Relaxed surfaces of Mg2Rh (I4/mmm)

Miller indices refer to the conventional cell with roughly a = 3.2 Å, c = 9.9 Å. A slab's termination, or an adsorbate's site, needn't be the most stable one. Unless it was free, the lattice is the bulk crystal's, which may come from another functional.

A (001) slab (6 Mg and 3 Rh atoms), relaxed in r2SCAN:
9
Lattice="3.1838 0 0 0 3.1838 0 0 0 27.1992" pbc="T T F"
Mg 0 0 7.167
Rh 1.592 1.592 8.578
Mg 0 0 10.025
Mg 1.592 1.592 12.162
Rh 0 0 13.6
Mg 1.592 1.592 15.037
Mg 0 0 17.174
Rh 1.592 1.592 18.621
Mg 0 0 20.033

A (103) slab (14 Mg and 7 Rh atoms), relaxed in r2SCAN:
21
Lattice="3.1838 0 0 -1.5919 6.9104 0 0 0 28.4645" pbc="T T F"
Mg 0 4.733 6.835
Mg 0 0.808 7.479
Rh 1.592 2.935 7.754
Mg 1.592 5.129 9.497
Rh 1.592 0.415 9.617
Mg 0 2.592 9.746
Mg 0 0.078 11.727
Rh 0 4.821 11.717
Mg 1.592 2.714 12.162
Mg 1.592 4.935 13.934
Rh 0 2.819 14.232
Mg 1.592 0.704 14.53
Mg 1.592 2.924 16.302
Rh 0 0.817 16.747
Mg 0 5.56 16.738
Mg 0 3.046 18.719
Rh 1.592 5.223 18.848
Mg 1.592 0.509 18.968
Rh 1.592 2.703 20.71
Mg 0 4.83 20.985
Mg 0 0.906 21.63

A (110) slab (14 Mg and 7 Rh atoms), relaxed in r2SCAN:
21
Lattice="4.5026 0 0 -2.2513 4.9946 0 0 0 27.8478" pbc="T T F"
Mg 2.251 1.463 7.147
Mg 0 3.531 7.147
Rh 0 0 7.304
Rh 2.251 0 9.414
Mg 0 1.444 9.451
Mg 2.251 3.551 9.451
Rh 0 0 11.672
Mg 2.251 1.433 11.676
Mg 0 3.562 11.676
Rh 2.251 0 13.924
Mg 0 1.436 13.924
Mg 2.251 3.559 13.924
Rh 0 0 16.176
Mg 2.251 1.433 16.172
Mg 0 3.562 16.172
Rh 2.251 0 18.433
Mg 0 1.444 18.397
Mg 2.251 3.551 18.397
Rh 0 0 20.544
Mg 2.251 1.463 20.701
Mg 0 3.531 20.701

A (105) slab (18 Mg and 9 Rh atoms), relaxed in r2SCAN:
27
Lattice="3.1838 0 0 -1.5919 9.3968 0 0 0 28.6169" pbc="T T F"
Mg 0 2.202 7.372
Mg 0 6.116 7.479
Rh 1.592 4.193 8.035
Mg 1.592 8.743 8.777
Rh 1.592 1.399 9.353
Mg 0 3.471 9.934
Mg 1.592 5.94 10.212
Rh 0 7.997 10.81
Mg 0 0.635 11.372
Mg 1.592 3.048 12.298
Rh 0 5.183 12.32
Mg 1.592 7.292 12.827
Mg 1.592 0.436 14.1
Rh 0 2.613 14.308
Mg 1.592 4.789 14.517
Mg 0 7.33 15.79
Rh 0 0.042 16.297
Mg 1.592 2.177 16.319
Mg 0 4.59 17.245
Rh 1.592 6.625 17.807
Mg 0 8.682 18.405
Mg 0 1.754 18.683
Rh 1.592 3.826 19.264
Mg 0 5.879 19.84
Rh 1.592 1.032 20.582
Mg 1.592 8.506 21.138
Mg 0 3.023 21.245

A (323) slab (24 Mg and 12 Rh atoms), relaxed in r2SCAN:
36
Lattice="7.0914 0 0 0.7706 8.3646 0 0 0 23.8466" pbc="T T F"
Mg 5.326 0.829 7.28
Mg 5.44 4.006 7.26
Rh 6.205 6.54 7.564
Mg 1.376 7.761 7.939
Mg 1.174 4.715 8.006
Rh 0.367 2.078 8.101
Mg 2.944 2.488 8.702
Mg 4.174 7.597 8.945
Rh 3.687 5.023 8.959
Rh 5.745 0.048 9.802
Mg 5.875 2.762 9.908
Mg 6.132 5.733 9.919
Mg 0.989 0.96 10.538
Rh 1.336 3.587 10.568
Mg 1.907 6.199 10.696
Mg 3.796 4.222 11.401
Mg 3.909 1.094 11.495
Rh 4.344 6.856 11.521
Rh 6.321 1.904 12.326
Mg 6.869 4.538 12.445
Mg 6.756 7.666 12.351
Mg 1.667 2.561 13.151
Rh 2.237 5.173 13.278
Mg 2.585 7.8 13.309
Mg 4.533 3.027 13.928
Mg 4.79 5.998 13.939
Rh 4.149 0.347 14.045
Mg 6.491 1.163 14.901
Rh 6.978 3.737 14.888
Mg 0.629 6.272 15.144
Rh 3.206 6.681 15.746
Mg 2.4 4.044 15.84
Mg 2.198 0.998 15.908
Rh 4.46 2.22 16.283
Mg 5.225 4.753 16.587
Mg 5.339 7.931 16.567

A (111) slab (20 Mg and 10 Rh atoms), relaxed in r2SCAN:
30
Lattice="4.5026 0 0 -2.2513 10.2397 0 0 0 24.854" pbc="T T F"
Mg -0.003 3.819 7.101
Rh 2.249 5.216 7.708
Mg -0.002 6.557 7.92
Mg 2.249 8.244 8.345
Rh -0.002 9.579 8.727
Mg -0.002 0.853 8.767
Mg 2.249 2.98 9.152
Rh -0.003 4.36 9.621
Mg 2.249 5.751 10.171
Mg 0 7.896 10.664
Rh 2.251 9.364 10.839
Mg 2.251 0.508 11.076
Mg -0.001 2.373 11.457
Rh 2.25 3.669 11.768
Mg -0.001 5.14 12.142
Mg 2.252 7.497 12.712
Rh 0.001 8.968 13.086
Mg 0.001 0.024 13.397
Mg 2.252 1.89 13.778
Rh 0 3.273 14.015
Mg 2.251 4.741 14.19
Mg 0.002 6.886 14.683
Rh 2.254 8.277 15.233
Mg 0.002 9.657 15.702
Mg 0.002 1.544 16.087
Rh 2.253 3.058 16.127
Mg 0.002 4.393 16.509
Mg 2.253 6.08 16.934
Rh 0.002 7.421 17.146
Mg 2.255 8.818 17.753

A (100) slab (20 Mg and 10 Rh atoms), relaxed in r2SCAN:
30
Lattice="3.1838 0 0 0 9.9891 0 0 0 28.6672" pbc="T T F"
Mg 3.182 3.759 7.195
Mg 3.182 6.807 7.174
Rh 3.182 9.507 7.337
Mg 1.59 1.256 8.535
Rh 1.59 5.23 8.649
Mg 1.59 8.402 9.003
Mg 3.182 3.543 10.17
Rh 3.182 0.044 10.343
Mg 3.182 6.364 10.495
Mg 1.59 1.541 11.826
Rh 1.59 4.811 11.921
Mg 1.59 8.653 12.026
Rh 3.182 0.205 13.518
Mg 3.182 3.419 13.497
Mg 3.182 6.289 13.555
Mg 1.59 1.565 15.145
Rh 1.59 4.779 15.125
Mg 1.59 8.684 15.088
Mg 3.182 6.32 16.616
Rh 3.182 0.173 16.722
Mg 3.182 3.443 16.817
Mg 1.59 8.609 18.147
Rh 1.59 4.94 18.299
Mg 1.59 1.441 18.472
Mg 3.182 6.572 19.639
Rh 3.182 9.743 19.993
Mg 3.182 3.728 20.108
Rh 1.59 5.466 21.306
Mg 1.59 1.225 21.448
Mg 1.59 8.167 21.469

A (101) slab (20 Mg and 10 Rh atoms), relaxed in r2SCAN:
30
Lattice="3.1838 0 0 0 10.4842 0 0 0 29.5073" pbc="T T F"
Rh 0 0.462 7.554
Mg 0 3.1 8.196
Mg 1.592 8.92 8.184
Mg 0 6.02 9.009
Mg 1.592 1.048 9.456
Rh 1.592 4.158 10.061
Rh 0 9.575 10.227
Mg 1.592 7.667 11.118
Mg 0 2.498 11.493
Mg 0 5.228 12.015
Mg 1.592 10.335 12.245
Rh 0 8.383 13.123
Rh 1.592 3.52 13.357
Mg 1.592 6.544 14.181
Mg 0 1.601 14.415
Mg 1.592 9.291 15.092
Mg 0 4.348 15.326
Rh 0 7.373 16.15
Rh 1.592 2.509 16.385
Mg 0 0.557 17.263
Mg 1.592 5.664 17.493
Mg 1.592 8.395 18.015
Mg 0 3.226 18.389
Rh 1.592 1.317 19.281
Rh 0 6.734 19.446
Mg 0 9.844 20.051
Mg 1.592 4.872 20.498
Mg 0 1.972 21.323
Mg 1.592 7.792 21.311
Rh 1.592 10.43 21.954

A (316) slab (24 Mg and 12 Rh atoms), relaxed in r2SCAN:
36
Lattice="7.0914 0 0 -1.3736 8.287 0 0 0 24.0546" pbc="T T F"
Mg 3.352 4.95 7.222
Mg 4.078 1.933 7.433
Mg 0.735 3.108 7.736
Rh 3.139 7.543 7.72
Mg 0.639 8.178 8.248
Rh 1.05 5.554 8.364
Rh 5.556 3.488 8.921
Mg 5.426 6.162 8.897
Mg 6.161 0.816 8.994
Rh 3.652 1.146 9.933
Mg 3.094 3.825 9.945
Mg 2.581 6.758 10.03
Mg 0.184 4.712 10.61
Rh -0.042 7.373 10.667
Mg 1.188 1.712 10.894
Mg 5.268 2.622 11.38
Rh 4.819 5.244 11.505
Mg 4.665 7.898 11.706
Mg 3.085 0.21 12.348
Rh 2.931 2.864 12.55
Mg 2.482 5.486 12.675
Mg -0.529 6.396 13.16
Rh 0.701 0.735 13.387
Mg 0.475 3.396 13.445
Mg 5.169 1.35 14.024
Mg 4.657 4.283 14.11
Rh 4.098 6.962 14.122
Rh 2.194 4.62 15.134
Mg 1.589 7.292 15.061
Mg 2.325 1.946 15.157
Rh -0.391 2.554 15.69
Mg -1.353 8.217 15.807
Rh 4.612 0.565 16.334
Mg -0.076 5 16.318
Mg 3.672 6.175 16.622
Mg 4.398 3.158 16.833

A (102) slab (20 Mg and 10 Rh atoms), relaxed in r2SCAN with the first 10 atoms held:
30
Lattice="3.1838 0 0 0 11.8461 0 0 0 27.5633" pbc="T T F"
Rh 0 6.712 11.768
Mg 1.592 4.646 12.339
Mg 0 1.999 12.539
Rh 1.592 11.779 13.11
Mg 0 9.713 13.681
Mg 1.592 7.066 13.882
Rh 0 5 14.453
Mg 1.592 2.935 15.024
Mg 0 0.288 15.224
Rh 1.592 10.068 15.795
Mg 0 5.531 6.972
Rh 1.592 3.909 8.092
Mg 0 1.729 8.235
Mg 1.592 10.45 8.334
Rh 0 8.658 9.291
Mg 1.592 6.481 9.524
Mg 0 3.92 10.069
Rh 1.592 1.771 10.395
Mg 0 11.46 10.882
Mg 1.592 8.828 11.291
Mg 0 7.952 16.272
Mg 1.592 5.32 16.681
Rh 0 3.163 17.168
Mg 1.592 1.013 17.495
Mg 0 10.299 18.039
Rh 1.592 8.122 18.272
Mg 0 6.33 19.229
Mg 1.592 3.205 19.328
Rh 0 1.025 19.471
Mg 1.592 11.249 20.592

A (321) slab (24 Mg and 12 Rh atoms), relaxed in r2SCAN:
36
Lattice="5.4785 0 0 0.8528 10.5062 0 0 0 24.6425" pbc="T T F"
Mg 5.523 2.412 7.135
Rh 3.817 4.23 7.697
Mg 1.287 5.327 7.726
Mg 4.04 6.749 8.039
Rh 1.677 7.914 8.468
Mg 5.048 9.53 8.616
Mg 1.361 0.045 8.883
Rh 4.65 1.507 9.311
Mg 2.36 2.891 9.447
Mg 4.995 4.101 9.908
Rh 2.665 5.492 10.087
Mg 5.939 6.95 10.491
Mg 3.075 8.096 10.673
Rh 0.868 9.553 10.989
Mg 3.258 0.448 11.316
Mg 0.429 1.617 11.603
Rh 3.609 3.017 11.87
Mg 1.429 4.481 12.214
Mg 3.977 5.618 12.428
Rh 1.797 7.082 12.773
Mg 4.977 8.482 13.04
Mg 2.148 9.651 13.326
Rh 4.538 0.545 13.653
Mg 2.331 2.003 13.97
Mg 4.946 3.149 14.152
Rh 2.741 4.607 14.556
Mg 5.89 5.998 14.735
Mg 3.046 7.208 15.195
Rh 0.756 8.592 15.331
Mg 4.045 10.054 15.759
Mg 0.358 0.569 16.026
Rh 3.73 2.185 16.174
Mg 1.366 3.35 16.603
Mg 4.119 4.772 16.917
Rh 1.589 5.869 16.945
Mg 5.361 7.687 17.507
